Relaxed crystal structures

Y2CoC (Immm), relaxed in r2SCAN+rVV10:
{"group": "Immm", "cell": {"a": 3.523, "b": 3.643, "c": 12.623}, "sites": [["Y", "4i", 0, 0, 0.3661], ["Co", "2a", 0, 0, 0], ["C", "2d", 0.5, 0, 0.5]]}

NaUCl6 (C2/m), relaxed in r2SCAN+rVV10:
{"group": "C2/m", "cell": {"a": 6.677, "b": 10.867, "c": 6.531, "beta": 106.51}, "sites": [["Na", "2a", 0, 0, 0], ["U", "2d", 0, 0.5, 0.5], ["Cl", "4i", 0.2483, 0, 0.7237], ["Cl", "8j", 0.2174, 0.3371, 0.7407]]}

NaUCl6 (P-31c), relaxed in r2SCAN+rVV10:
{"group": "P-31c", "cell": {"a": 6.752, "c": 11.721}, "sites": [["U", "2c", "1/3", "2/3", 0.25], ["Na", "2d", "2/3", "1/3", 0.25], ["Cl", "12i", 0.3312, 0.3586, 0.1261]]}

EuOI (P4/nmm), relaxed in r2SCAN+rVV10:
{"group": "P4/nmm", "origin": 2, "cell": {"a": 3.98, "c": 9.267}, "sites": [["Eu", "2c", 0.25, 0.25, 0.1236], ["O", "2a", 0.75, 0.25, 0], ["I", "2c", 0.25, 0.25, 0.6694]]}

SmOI (P4/nmm), relaxed in r2SCAN+rVV10:
{"group": "P4/nmm", "origin": 2, "cell": {"a": 4.004, "c": 9.206}, "sites": [["Sm", "2c", 0.25, 0.25, 0.1234], ["O", "2a", 0.75, 0.25, 0], ["I", "2c", 0.25, 0.25, 0.6725]]}

TiS3 (P21/m), no spin, relaxed in r2SCAN+rVV10:
{"group": "P2_1/m", "cell": {"a": 4.996, "b": 3.403, "c": 8.818, "beta": 97.44}, "sites": [["Ti", "2e", 0.2156, 0.25, 0.3476], ["S", "2e", 0.0292, 0.25, 0.822], ["S", "2e", 0.6226, 0.25, 0.8254], ["S", "2e", 0.7381, 0.25, 0.4498]]}
